Relaxed point defects in Hf3ZrO8 (P1)

Each is one defect in a periodic cell, named by the atoms that it adds and removes. Nearby atoms may have rearranged, and its site needn't be the most stable one. Unless it was free, the lattice is the bulk crystal's, which may come from another functional.

Ta in place of one Hf atom (Hf23O64TaZr8, charge +1), loosely relaxed in HSE06:
96
Lattice="-0.0023 -0.0165 10.5124 10.0809 -0.0064 5.2557 -0.0294 10.1297 5.2562" pbc="T T T"
O 0.993 0.74 1.758
Zr 2.686 -0.003 2.602
O 1.717 3.191 3.208
O 4.018 1.303 3.659
O 6.71 0.744 4.378
O 1.703 0.817 4.423
O 1.667 5.788 4.377
Ta 2.685 2.543 4.9
O 1.11 3.23 5.766
O 6.051 3.286 5.813
O 1.007 8.341 5.815
O 3.652 1.311 6.209
O 8.731 1.275 6.279
O 3.679 6.333 6.281
O 3.651 3.768 6.469
O 0.979 0.722 7.015
O 6.007 0.743 6.998
O 0.982 5.797 6.99
O 6.016 5.798 7.002
Hf 5.039 2.53 7.536
Hf 10.068 2.517 7.53
Hf -0.022 7.595 7.541
Hf 5.02 7.595 7.536
Hf -0.009 2.502 7.562
Zr 7.712 -0.012 7.876
Zr 2.662 5.065 7.882
Zr 7.71 5.06 7.874
O 1.663 3.247 8.432
O 6.72 3.239 8.429
O 6.698 8.31 8.434
O 1.644 8.345 8.45
O 4.028 1.258 8.887
O 9.09 1.259 8.916
O 4.03 6.341 8.921
O 9.081 6.332 8.925
O 4.046 3.791 9.132
O 9.112 3.785 9.136
O 4.025 8.874 9.134
O 1.664 0.732 9.646
O 6.713 0.733 9.637
O 1.657 5.806 9.635
O 6.708 5.795 9.637
Hf 2.684 2.515 10.157
Hf 7.735 2.516 10.156
Hf 2.671 7.595 10.165
Hf 7.706 7.592 10.167
Hf -0.016 5.049 10.512
Hf 5.035 5.056 10.513
Hf 10.059 5.078 10.5
Hf 5.019 10.116 10.505
Hf 10.05 10.11 10.518
O 1.038 3.279 11.09
O 6.083 3.28 11.067
O 6.043 8.347 11.065
O 1.012 8.352 11.074
O 3.695 1.26 11.514
O 8.731 1.263 11.529
O 3.671 6.336 11.535
O 8.716 6.333 11.53
O 3.711 3.788 11.772
O 8.791 3.785 11.754
O 3.679 8.873 11.757
O 8.716 8.855 11.761
O 6.026 0.725 12.255
O 0.978 5.793 12.262
O 6.026 5.807 12.252
Hf 5.054 2.503 12.767
Hf 5.019 7.587 12.792
Zr 2.664 5.058 13.119
Zr 7.711 5.05 13.127
Zr 2.63 10.099 13.139
O 6.696 3.247 13.696
O 1.653 8.293 13.699
O 6.69 8.31 13.693
O 9.078 1.259 14.172
O 4.037 6.301 14.168
O 9.072 6.323 14.17
O 9.079 3.777 14.401
O 4.021 8.835 14.399
O 9.064 8.853 14.397
O 3.988 3.749 14.453
O 6.705 5.787 14.893
Hf 7.717 2.516 15.425
Hf 2.664 7.567 15.427
Hf 7.709 7.581 15.418
Hf 5.038 5.053 15.775
Hf 5.013 10.099 15.753
Hf 10.049 10.112 15.771
O 6.044 8.33 16.324
O 8.716 6.325 16.791
O 8.731 3.778 17.012
O 3.673 8.846 17.015
O 8.72 8.852 17.008
Hf 10.055 7.58 18.047
Zr 7.688 10.104 18.386
O 9.065 8.844 19.651

Ta in place of one Hf atom (Hf23O64TaZr8, atomic moments summing to 0.8 μB), loosely relaxed in HSE06:
96
Lattice="-0.0023 -0.0165 10.5124 10.0809 -0.0064 5.2557 -0.0294 10.1297 5.2562" pbc="T T T"
Hf 0.003 0.003 0.007
O 1 0.754 1.761
Zr 2.696 0.003 2.62
O 1.65 3.276 3.201
O 4.087 1.252 3.683
O 6.73 0.729 4.393
O 1.706 0.778 4.407
O 1.653 5.822 4.381
Ta 2.68 2.506 4.883
Hf 5.037 -0.006 5.258
Hf -0.009 5.055 5.255
Hf 5.024 5.054 5.253
O 1.044 3.303 5.812
O 6.057 3.282 5.809
O 1.009 8.361 5.815
O 3.657 1.251 6.282
O 8.731 1.276 6.281
O 3.674 6.338 6.268
O 3.676 3.785 6.483
O 0.979 0.729 7.007
O 6.026 0.742 7.001
O 0.983 5.823 7
O 6.013 5.802 6.998
Hf 0.001 2.525 7.53
Hf 5.021 2.522 7.524
Hf 10.069 2.532 7.537
Hf -0.02 7.597 7.536
Hf 5.017 7.589 7.535
Zr 2.678 -0.012 7.876
Zr 7.718 -0.007 7.877
Zr 2.661 5.056 7.866
Zr 7.7 5.06 7.875
O 1.665 3.244 8.445
O 6.7 3.238 8.433
O 1.645 8.34 8.446
O 6.697 8.31 8.432
O 4.043 1.264 8.919
O 9.093 1.266 8.921
O 4.023 6.331 8.909
O 9.066 6.337 8.911
O 4.038 3.789 9.133
O 9.069 3.793 9.138
O 4.025 8.851 9.142
O 1.673 0.734 9.646
O 6.716 0.725 9.641
O 1.652 5.802 9.634
O 6.695 5.798 9.637
Hf 2.681 2.522 10.168
Hf 7.717 2.52 10.164
Hf 2.667 7.584 10.164
Hf 7.709 7.588 10.166
Hf 5.021 5.05 10.51
O 1.023 3.282 11.078
O 6.06 3.273 11.071
O 6.048 8.34 11.067
O 1.01 8.352 11.068
O 3.687 1.264 11.54
O 8.729 1.264 11.527
O 3.671 6.329 11.527
O 8.713 6.332 11.53
O 3.692 3.787 11.761
O 8.739 3.785 11.758
O 3.68 8.85 11.76
O 8.719 8.86 11.762
O 6.035 0.732 12.259
O 0.97 5.806 12.253
O 6.017 5.796 12.254
Hf 5.031 2.51 12.79
Hf -0.025 7.587 12.792
Hf 5.017 7.58 12.788
Zr 7.721 -0.015 13.138
Zr 2.653 5.055 13.129
Zr 7.707 5.052 13.129
O 6.695 3.241 13.698
O 1.651 8.303 13.692
O 6.692 8.307 13.69
O 9.086 1.266 14.17
O 4.029 6.315 14.168
O 9.066 6.331 14.168
O 3.999 3.772 14.405
O 9.077 3.786 14.397
O 4.026 8.847 14.4
O 9.063 8.855 14.4
O 6.696 5.791 14.894
Hf 7.722 2.511 15.421
Hf 2.662 7.581 15.42
Hf 7.705 7.582 15.419
Hf 10.062 5.049 15.767
Hf 5.011 10.111 15.769
Hf 10.046 10.111 15.776
O 6.044 8.335 16.324
O 8.708 6.328 16.785
O 8.727 3.782 17.013
O 3.677 8.85 17.019
O 8.719 8.854 17.014
O 9.067 8.847 19.657

Ta in place of one Hf atom (Hf23O64TaZr8, charge -1, atomic moments summing to 1.5 μB), relaxed in HSE06:
96
Lattice="-0.0023 -0.0165 10.5124 10.0809 -0.0064 5.2557 -0.0294 10.1297 5.2562" pbc="T T T"
O 1 0.761 1.742
Zr 2.684 0.012 2.645
O 1.626 3.312 3.163
O 4.126 1.218 3.694
O 1.672 0.742 4.366
O 6.745 0.714 4.404
O 1.615 5.876 4.371
Ta 2.716 2.518 4.863
Hf 5.01 5.045 5.246
Hf 5.032 0 5.263
Hf 0.002 5.032 5.256
O 0.998 3.296 5.832
O 6.077 3.28 5.807
O 1.007 8.367 5.818
O 3.681 1.253 6.331
O 8.732 1.271 6.278
O 3.663 6.349 6.269
O 3.72 3.815 6.498
O 0.982 0.724 7.005
O 6.04 0.739 7.003
O 0.979 5.818 7.004
O 6.012 5.811 6.993
Hf 0.012 2.527 7.514
Hf 5.024 2.524 7.522
Hf 10.069 2.53 7.54
Hf -0.019 7.595 7.534
Hf 5.015 7.595 7.535
Zr 2.69 0.009 7.877
Zr 2.667 5.051 7.855
Zr 7.692 5.056 7.869
O 1.684 3.236 8.436
O 6.705 3.234 8.435
O 1.65 8.317 8.437
O 6.695 8.307 8.431
O 4.062 1.271 8.945
O 9.084 1.265 8.915
O 4.024 6.326 8.906
O 9.047 6.334 8.894
O 4.044 3.791 9.131
O 9.06 3.791 9.143
O 4.026 8.837 9.149
O 1.686 0.73 9.649
O 6.72 0.717 9.645
O 1.66 5.794 9.634
O 6.689 5.794 9.639
Hf 2.684 2.529 10.172
Hf 7.715 2.518 10.168
Hf 2.665 7.58 10.167
Hf 7.705 7.583 10.161
Hf 0.007 -0.01 10.512
Hf 5.041 -0.015 10.524
Hf 5.015 5.049 10.51
Hf -0.009 5.05 10.511
Hf -0.02 10.12 10.514
O 1.009 3.271 11.057
O 6.051 3.27 11.068
O 1.005 8.341 11.061
O 6.047 8.33 11.071
O 8.729 1.26 11.527
O 3.683 6.336 11.527
O 8.717 6.326 11.522
O 3.688 1.27 11.557
O 3.67 3.788 11.732
O 8.715 3.783 11.755
O 3.678 8.85 11.763
O 8.719 8.856 11.762
O 0.984 5.813 12.241
O 6.043 0.72 12.258
O 6.014 5.787 12.262
Hf 5.026 2.52 12.795
Hf -0.014 7.579 12.797
Hf 5.015 7.577 12.79
Zr 7.726 -0.017 13.14
Zr 7.705 5.041 13.132
Zr 7.69 10.117 13.132
Zr 2.647 5.025 13.17
O 6.745 3.203 13.674
O 1.654 8.323 13.686
O 6.696 8.295 13.688
O 9.099 1.255 14.174
O 4.019 6.323 14.189
O 9.067 6.328 14.165
O 4.135 3.769 14.305
O 9.091 3.787 14.393
O 4.033 8.854 14.396
O 9.064 8.85 14.402
O 6.698 5.779 14.896
Hf 7.729 2.507 15.413
Hf 2.659 7.599 15.418
Hf 7.703 7.576 15.421
O 6.042 8.328 16.319
O 8.712 6.322 16.776
O 8.731 3.782 17.014
O 8.719 8.843 17.02
O 3.678 8.857 17.02
O 9.069 8.839 19.662

Ta in place of one Hf atom (Hf23O64TaZr8, charge -2, atomic moments summing to 0.8 μB), loosely relaxed in HSE06:
96
Lattice="-0.0023 -0.0165 10.5124 10.0809 -0.0064 5.2557 -0.0294 10.1297 5.2562" pbc="T T T"
Hf 0.014 0.012 0.013
O 0.982 0.786 1.723
Zr 2.729 0.121 2.683
O 1.484 3.504 3.218
O 4.323 1.178 3.8
O 1.65 0.686 4.408
O 6.816 0.665 4.441
O 1.633 5.916 4.388
Ta 2.71 2.427 4.701
Hf 0.04 4.99 5.223
Hf 5.008 5.053 5.254
O 1.026 3.245 5.799
O 6.077 3.279 5.802
O 1.008 8.368 5.816
O 3.659 1.273 6.313
O 8.716 1.269 6.289
O 3.662 6.367 6.272
O 3.741 3.844 6.5
O 0.967 0.705 7.02
O 6.034 0.738 7.017
O 0.98 5.787 6.997
O 6.008 5.816 6.992
Hf 0.024 2.515 7.503
Hf 5.003 2.531 7.512
Hf 10.071 2.526 7.538
Hf -0.001 7.58 7.527
Hf 5.001 7.616 7.537
Zr 2.676 5.047 7.849
Zr 2.693 0.02 7.865
Zr 7.729 -0.011 7.875
Zr 7.679 5.047 7.872
O 1.688 3.227 8.428
O 6.678 3.231 8.439
O 1.625 8.303 8.45
O 6.7 8.295 8.432
O 4.06 1.277 8.93
O 9.087 1.265 8.919
O 4.023 6.323 8.901
O 9.051 6.319 8.876
O 4.036 3.792 9.139
O 4.034 8.828 9.149
O 9.002 3.787 9.163
O 6.729 0.715 9.642
O 1.656 5.786 9.629
O 6.683 5.79 9.641
O 1.698 0.723 9.653
Hf 2.649 7.591 10.139
Hf 2.681 2.531 10.178
Hf 7.687 2.517 10.184
Hf 7.724 7.568 10.158
Hf -0.015 5.051 10.506
Hf 5.007 5.051 10.516
Hf 5.031 10.108 10.548
O 1.001 3.272 11.051
O 6.033 3.281 11.083
O 0.997 8.336 11.07
O 6.067 8.302 11.08
O 3.734 1.28 11.52
O 8.721 1.257 11.532
O 8.732 6.3 11.495
O 3.683 6.353 11.523
O 3.623 3.81 11.727
O 8.732 3.769 11.76
O 8.724 8.847 11.767
O 3.681 8.857 11.759
O 0.984 5.84 12.222
O 6.055 0.711 12.26
O 6.009 5.782 12.269
Hf 4.947 2.51 12.817
Hf -0.013 7.586 12.8
Hf 5.017 7.581 12.787
Zr 7.699 5.017 13.123
Zr 7.722 -0.017 13.152
Zr 2.636 5.078 13.163
O 6.726 3.193 13.683
O 1.664 8.328 13.682
O 6.695 8.296 13.688
O 9.12 1.259 14.176
O 4.03 6.341 14.198
O 9.063 6.319 14.154
O 4.097 3.796 14.299
O 9.087 3.784 14.393
O 9.053 8.844 14.405
O 4.046 8.869 14.378
O 6.7 5.77 14.894
Hf 7.723 2.497 15.404
Hf 2.676 7.638 15.429
Hf 7.701 7.565 15.417
Hf 5.025 10.113 15.775
Hf 10.036 10.099 15.777
O 6.046 8.318 16.316
O 8.707 6.316 16.769
O 8.731 3.778 17.022
O 8.709 8.834 17.027
O 3.692 8.879 16.998
O 9.084 8.828 19.663

Ta in place of one Hf atom (Hf23O64TaZr8, charge -3), loosely relaxed in HSE06:
96
Lattice="-0.0023 -0.0165 10.5124 10.0809 -0.0064 5.2557 -0.0294 10.1297 5.2562" pbc="T T T"
O 0.88 0.475 1.779
Hf 0.23 2.293 2.495
O 1.687 3.437 3.392
O 4.001 1.332 3.722
O 6.709 0.729 4.392
O 1.66 5.912 4.407
Ta 2.171 2.043 4.781
Hf 0.019 0.01 5.185
Hf 4.982 0.057 5.229
Hf 0.018 5.053 5.237
Hf 5.008 5.041 5.274
O 0.951 8.295 5.749
O 6.073 3.27 5.802
O 1.044 3.346 5.87
O 8.718 1.236 6.262
O 3.635 1.326 6.287
O 3.67 6.398 6.268
O 3.825 3.946 6.641
O 1.035 0.813 6.928
O 5.987 0.741 6.989
O 0.943 5.769 7.016
O 6.064 5.847 7.006
Hf 5.002 2.564 7.525
Hf 5.017 7.611 7.509
Zr 2.696 0.055 7.865
Zr 7.723 5.015 7.854
Zr 2.655 5.092 7.895
Zr 2.636 10.116 7.93
O 1.718 8.107 8.327
O 6.681 3.254 8.448
O 6.723 8.296 8.402
O 1.659 3.243 8.473
O 8.959 1.195 8.895
O 4.028 1.316 8.933
O 4.037 6.35 8.919
O 9.058 6.303 8.901
O 4.133 8.854 9.064
O 9.072 3.747 9.189
O 4.031 3.812 9.192
O 6.668 0.738 9.634
O 1.669 0.726 9.66
O 1.683 5.743 9.708
O 6.684 5.796 9.655
O 1.985 10.084 9.905
Hf 7.684 7.576 10.145
Hf 2.632 7.678 10.135
Hf 7.696 2.518 10.174
Hf 2.678 2.557 10.192
Hf 5.016 0.026 10.53
Hf 4.996 5.092 10.515
Hf 10.019 10.096 10.481
Hf 0.012 5.002 10.596
O 6.044 3.301 11.093
O 0.908 8.178 11.057
O 6.038 8.364 11.051
O 1.028 3.176 11.198
O 8.701 1.286 11.547
O 8.712 6.321 11.508
O 3.676 6.4 11.525
O 3.675 1.318 11.554
O 8.667 8.829 11.713
O 3.672 8.9 11.738
O 3.645 3.83 11.751
O 8.724 3.803 11.771
O 6.002 0.736 12.284
O 0.972 5.753 12.317
O 6.013 5.827 12.271
Hf 4.998 2.584 12.84
Hf 10.057 2.55 12.779
Hf -0.023 7.574 12.785
Hf 5.009 7.628 12.764
Hf 10.042 7.566 12.756
Zr 7.703 -0.003 13.118
Zr 7.693 5.046 13.146
Zr 7.646 10.102 13.076
Zr 2.716 5.096 13.212
O 6.786 3.192 13.676
O 6.701 8.29 13.683
O 1.655 8.367 13.651
O 9.097 1.243 14.158
O 4.259 3.944 14.238
O 9.059 6.315 14.159
O 4.018 6.437 14.187
O 9.093 8.826 14.341
O 9.129 3.773 14.409
O 4.043 8.927 14.354
O 6.709 5.786 14.913
Hf 7.728 7.578 15.416
Hf 2.678 7.654 15.413
Hf 7.762 2.522 15.456
O 6.055 8.362 16.302
O 8.734 6.332 16.782
O 3.673 8.885 16.95
O 8.685 3.79 16.989
O 8.709 8.877 16.996
O 9.055 8.824 19.626

W in place of one Zr atom (Hf24O64WZr7, charge +2), loosely relaxed in r2SCAN:
96
Lattice="-0.0023 -0.0165 10.5124 10.0809 -0.0064 5.2557 -0.0294 10.1297 5.2562" pbc="T T T"
O 1.186 0.633 1.832
W 2.705 0.016 2.641
O 1.683 3.204 3.183
O 3.961 1.21 3.551
O 1.778 0.615 4.332
O 6.704 0.746 4.392
O 1.659 5.773 4.371
Hf 2.678 2.542 4.929
O 1.012 3.261 5.795
O 6.069 3.289 5.814
O 0.97 8.309 5.779
O 3.72 1.272 6.248
O 8.849 1.269 6.284
O 3.665 6.386 6.275
O 3.671 3.804 6.478
O 3.602 8.952 6.633
O 1.018 0.746 6.961
O 6.063 0.745 7.011
O 0.975 5.817 6.992
O 5.99 5.808 7.01
Hf 5.043 2.543 7.53
Hf 10.049 2.594 7.556
Hf 5.022 7.598 7.554
Zr 2.684 -0.013 7.886
Zr 7.747 -0.006 7.883
Zr 2.671 5.08 7.868
Zr 7.691 5.07 7.862
O 1.67 3.249 8.441
O 6.731 3.218 8.431
O 6.688 8.311 8.439
O 1.715 8.457 8.362
O 4.067 1.266 8.945
O 9.165 1.255 8.925
O 9.075 6.338 8.922
O 4.036 6.365 8.936
O 4.052 3.803 9.118
O 9.106 3.789 9.111
O 3.99 8.918 9.14
O 6.709 5.783 9.649
O 1.638 5.861 9.613
O 1.665 0.727 9.661
O 6.748 0.706 9.663
Hf 2.673 2.531 10.155
Hf 7.729 2.527 10.168
Hf 2.681 7.602 10.197
Hf 7.703 7.581 10.166
Hf 5.05 -0.003 10.508
Hf 5.022 5.059 10.501
Hf 10.055 5.061 10.507
Hf 5.054 10.09 10.557
O 0.995 8.325 11.038
O 6.052 3.249 11.057
O 1.023 3.257 11.086
O 6.028 8.317 11.067
O 8.725 1.261 11.534
O 3.652 6.327 11.53
O 8.708 6.343 11.545
O 3.598 1.214 11.602
O 3.69 3.767 11.729
O 8.726 3.789 11.736
O 8.71 8.857 11.742
O 3.68 8.845 11.788
O 6.003 0.735 12.257
O 0.959 5.778 12.251
O 5.996 5.777 12.263
Hf 5.056 2.54 12.775
Hf 10.071 2.524 12.79
Hf 5.016 7.562 12.824
Hf 10.05 7.592 12.783
Zr 7.708 -0.002 13.113
Zr 2.652 5.022 13.107
Zr 7.703 5.057 13.129
O 6.728 3.216 13.692
O 1.637 8.3 13.671
O 6.693 8.307 13.69
O 9.09 1.245 14.164
O 4.02 6.291 14.169
O 9.069 6.331 14.175
O 4.068 3.725 14.391
O 9.096 3.777 14.389
O 9.092 8.839 14.378
O 4.002 8.832 14.456
O 6.689 5.796 14.899
Hf 7.735 2.516 15.428
Hf 2.614 7.541 15.399
Hf 7.689 7.588 15.416
Hf 10.06 5.059 15.747
Hf 5.017 5.05 15.759
Hf 10.045 10.099 15.769
O 5.991 8.334 16.326
O 8.697 6.328 16.781
O 8.717 3.784 16.998
O 8.705 8.854 16.985
Hf 10.046 7.567 18.033
O 9.059 8.842 19.628
Hf 10.04 10.059 20.955

W in place of one Zr atom (Hf24O64WZr7, charge -2, atomic moments summing to 1.9 μB), loosely relaxed in r2SCAN:
96
Lattice="-0.0023 -0.0165 10.5124 10.0809 -0.0064 5.2557 -0.0294 10.1297 5.2562" pbc="T T T"
Hf 0.003 0.013 0.018
O 1.048 0.824 1.712
Hf 0.018 2.546 2.285
O 1.681 3.302 3.168
O 4.211 1.391 3.813
O 1.667 0.804 4.342
O 6.777 0.691 4.422
O 1.678 5.807 4.424
Hf 2.724 2.556 4.863
Hf 4.996 0.047 5.21
Hf -0.012 5.066 5.265
Hf 5.014 5.099 5.279
O 0.928 8.277 5.749
O 1.005 3.235 5.77
O 6.051 3.298 5.803
O 3.635 1.299 6.303
O 8.735 1.292 6.279
O 3.655 6.379 6.308
O 3.677 3.841 6.497
O 0.957 0.679 6.966
O 6.001 0.753 6.984
O 0.898 5.676 7.032
O 5.996 5.833 7.025
Hf 0.017 2.516 7.498
Hf 5.005 2.559 7.539
Hf 0.008 7.633 7.581
Hf 4.933 7.672 7.556
Zr 2.671 0.029 7.859
Zr 7.689 0.007 7.862
Zr 2.646 5.133 7.908
Zr 7.689 5.078 7.881
W 2.16 9.688 8.048
O 1.938 7.655 8.279
O 1.696 3.197 8.391
O 6.71 3.234 8.419
O 6.672 8.301 8.435
O 9.083 1.25 8.892
O 4.04 1.283 8.881
O 9.086 6.349 8.929
O 4.146 6.325 9.002
O 4.064 3.797 9.138
O 9.088 3.786 9.138
O 3.946 8.887 9.114
O 1.683 0.704 9.642
O 6.688 0.738 9.644
O 6.755 5.767 9.686
O 1.749 5.618 9.764
Hf 2.685 2.547 10.174
Hf 7.72 2.524 10.17
Hf 2.705 7.531 10.204
Hf 7.703 7.616 10.177
Hf -0.012 10.083 10.408
Hf 4.991 0.022 10.524
Hf 5.049 5.053 10.535
O 0.969 8.267 10.968
O 6.01 8.326 11.047
O 0.987 3.247 11.053
O 6.088 3.298 11.073
O 3.819 1.401 11.419
O 8.715 1.261 11.506
O 3.681 6.35 11.592
O 8.705 6.367 11.562
O 8.727 3.789 11.748
O 3.653 8.883 11.732
O 8.674 8.89 11.74
O 3.676 3.837 11.762
O 6.033 0.705 12.281
O 0.946 5.798 12.285
O 6.015 5.815 12.29
Hf 4.992 2.487 12.801
Hf 5.005 7.629 12.795
Zr 7.733 -0.004 13.126
Zr 7.721 5.056 13.132
Zr 2.672 5.099 13.153
O 1.666 8.279 13.644
O 6.725 3.207 13.677
O 6.665 8.301 13.699
O 9.116 1.264 14.172
O 9.104 6.321 14.223
O 4.049 6.382 14.217
O 9.091 3.778 14.393
O 4.042 3.864 14.384
O 8.97 8.811 14.413
O 4.022 8.888 14.374
O 6.71 5.77 14.917
Hf 7.713 2.516 15.413
Hf 2.662 7.632 15.432
Hf 7.656 7.577 15.456
Hf 10.05 5.038 15.781
O 5.97 8.322 16.333
O 8.681 6.329 16.815
O 8.719 3.79 17.011
O 8.694 8.84 17.003
O 3.536 8.901 16.993
Hf 10.04 7.591 18.049
O 9.074 8.851 19.638

W in place of one Zr atom (Hf24O64WZr7, charge -4), loosely relaxed in r2SCAN:
96
Lattice="-0.0023 -0.0165 10.5124 10.0809 -0.0064 5.2557 -0.0294 10.1297 5.2562" pbc="T T T"
O 1.174 1.019 1.83
Hf 0.006 2.612 2.31
O 1.682 3.382 3.146
O 4.178 1.388 3.763
O 1.621 0.981 4.297
O 6.754 0.69 4.406
O 1.737 5.737 4.432
Hf 2.708 2.595 4.83
Hf 4.977 0.063 5.172
Hf 0.002 5.094 5.274
Hf 5.035 5.072 5.267
O 0.851 7.921 5.635
O 1.011 3.267 5.749
Hf 0.262 9.961 5.669
O 6.053 3.272 5.778
O 8.823 1.242 6.244
O 3.641 1.32 6.274
O 3.668 6.354 6.3
O 3.687 3.846 6.5
O 0.982 0.638 6.947
O 6.009 0.762 6.967
O 5.99 5.811 7.023
O 0.858 5.58 7.085
Hf 0.007 2.496 7.443
Hf 5.01 2.555 7.519
Hf 4.932 7.671 7.539
Hf 0.016 7.574 7.573
Zr 7.695 0.006 7.845
Zr 2.676 0.027 7.855
Zr 2.649 5.119 7.917
Zr 7.675 5.088 7.897
W 2.108 9.683 8.097
O 1.964 7.617 8.181
O 1.703 3.132 8.384
O 6.7 3.245 8.41
O 6.691 8.277 8.425
O 9.042 1.278 8.824
O 4.03 1.287 8.865
O 4.129 6.332 8.988
O 9.082 6.357 8.963
O 4.011 8.893 9.033
O 4.042 3.803 9.142
O 9.083 3.81 9.153
O 6.671 0.736 9.618
O 1.703 0.631 9.705
O 6.739 5.786 9.681
O 1.725 5.629 9.752
Hf 2.645 7.607 10.122
Hf 2.661 2.541 10.18
Hf 7.738 2.5 10.168
Hf 7.74 7.657 10.164
Hf 0.142 9.953 10.322
Hf 4.989 0.02 10.511
Hf 5.034 5.077 10.53
O 0.981 3.287 11.04
O 0.896 8.123 11.029
O 6.026 8.35 11.041
O 6.088 3.306 11.053
O 8.763 1.243 11.419
O 3.842 1.411 11.395
O 8.669 6.338 11.58
O 3.667 6.391 11.57
O 3.675 3.845 11.75
O 8.716 3.777 11.743
O 3.647 8.92 11.693
O 8.686 8.836 11.766
O 6.053 0.721 12.257
O 0.901 5.766 12.333
O 5.996 5.81 12.291
Hf 5.007 2.5 12.783
Hf 5.001 7.645 12.756
Zr 7.775 0.001 13.099
Zr 2.672 5.129 13.121
Zr 7.72 5.052 13.141
O 1.707 8.25 13.626
O 6.711 3.239 13.68
O 6.658 8.29 13.694
O 8.983 1.381 14.011
O 4.069 6.391 14.209
O 9.094 6.34 14.254
O 4.049 8.894 14.332
O 9.091 3.819 14.405
O 4.062 3.872 14.356
O 8.936 8.826 14.41
O 6.712 5.78 14.92
Hf 7.768 2.466 15.392
Hf 2.703 7.584 15.4
Hf 7.663 7.595 15.463
Hf 10.037 5.067 15.801
O 5.971 8.329 16.331
O 8.648 6.327 16.851
O 3.531 8.875 16.926
O 8.692 3.784 17.011
O 8.681 8.822 17.005
Hf 10.018 7.612 18.1
O 9.1 8.903 19.656

W in place of one Zr atom (Hf24O64WZr7, charge -3, atomic moments summing to 1 μB), loosely relaxed in r2SCAN:
96
Lattice="-0.0023 -0.0165 10.5124 10.0809 -0.0064 5.2557 -0.0294 10.1297 5.2562" pbc="T T T"
Hf 0.011 0.014 0.024
O 1.018 0.768 1.731
Hf 0.049 2.51 2.304
O 1.692 3.361 3.141
O 4.199 1.402 3.787
O 1.626 0.989 4.246
O 6.778 0.696 4.4
O 1.686 5.822 4.431
Hf 2.733 2.606 4.842
Hf 4.997 0.063 5.193
Hf -0.013 5.063 5.257
O 0.928 8.278 5.746
O 1.016 3.255 5.762
O 6.057 3.297 5.789
O 3.637 1.322 6.277
O 8.726 1.282 6.262
O 3.663 6.385 6.299
O 3.686 3.861 6.488
O 0.984 0.641 6.906
O 6.001 0.759 6.973
O 0.883 5.661 7.027
O 5.998 5.815 7.024
Hf 0.017 2.487 7.461
Hf 5.006 2.566 7.528
Hf 4.942 7.672 7.549
Hf 0.027 7.627 7.576
Zr 2.679 0.034 7.849
Zr 7.689 0 7.857
Zr 2.639 5.144 7.903
Zr 7.689 5.051 7.884
O 1.972 7.601 8.203
W 2.17 9.672 8.187
O 1.702 3.175 8.368
O 6.708 3.222 8.413
O 6.691 8.286 8.42
O 9.061 1.228 8.874
O 4.044 1.291 8.868
O 9.08 6.325 8.943
O 4.14 6.329 8.995
O 4.064 3.806 9.127
O 4.018 8.889 9.082
O 9.087 3.764 9.151
O 1.689 0.7 9.633
O 6.676 0.724 9.641
O 6.745 5.771 9.681
O 1.742 5.598 9.755
Hf 2.662 7.585 10.135
Hf 7.734 2.487 10.177
Hf 2.683 2.552 10.155
Hf 7.699 7.616 10.17
Hf 0.164 9.932 10.314
Hf 4.983 0.021 10.533
Hf 5.034 5.071 10.532
O 0.983 3.214 11.041
O 0.896 8.095 11.013
O 6.021 8.343 11.046
O 6.092 3.301 11.061
O 3.816 1.413 11.409
O 8.705 1.264 11.53
O 3.673 6.385 11.585
O 8.699 6.364 11.559
O 8.739 3.789 11.749
O 3.678 3.854 11.749
O 3.654 8.913 11.718
O 8.684 8.887 11.737
O 6.032 0.706 12.276
O 0.919 5.748 12.312
O 6.015 5.821 12.286
Hf 4.999 2.5 12.782
Hf 4.997 7.64 12.778
Zr 7.756 -0.004 13.095
Zr 2.68 5.137 13.136
Zr 7.731 5.056 13.127
O 1.67 8.275 13.639
O 6.73 3.209 13.665
O 6.661 8.295 13.699
O 9.137 1.253 14.164
O 9.113 6.311 14.224
O 4.061 6.403 14.222
O 9.091 3.772 14.394
O 4.065 3.887 14.362
O 8.969 8.786 14.388
O 4.021 8.9 14.369
O 6.72 5.766 14.912
Hf 7.723 2.51 15.406
Hf 2.667 7.647 15.44
Hf 7.669 7.577 15.458
Hf 10.052 5.026 15.792
Hf 5.021 5.096 15.785
O 5.975 8.317 16.324
O 8.661 6.301 16.825
O 8.732 3.765 17.024
O 8.69 8.818 16.993
O 3.548 8.909 17.003
Hf 10.024 7.568 18.068
O 9.076 8.844 19.637
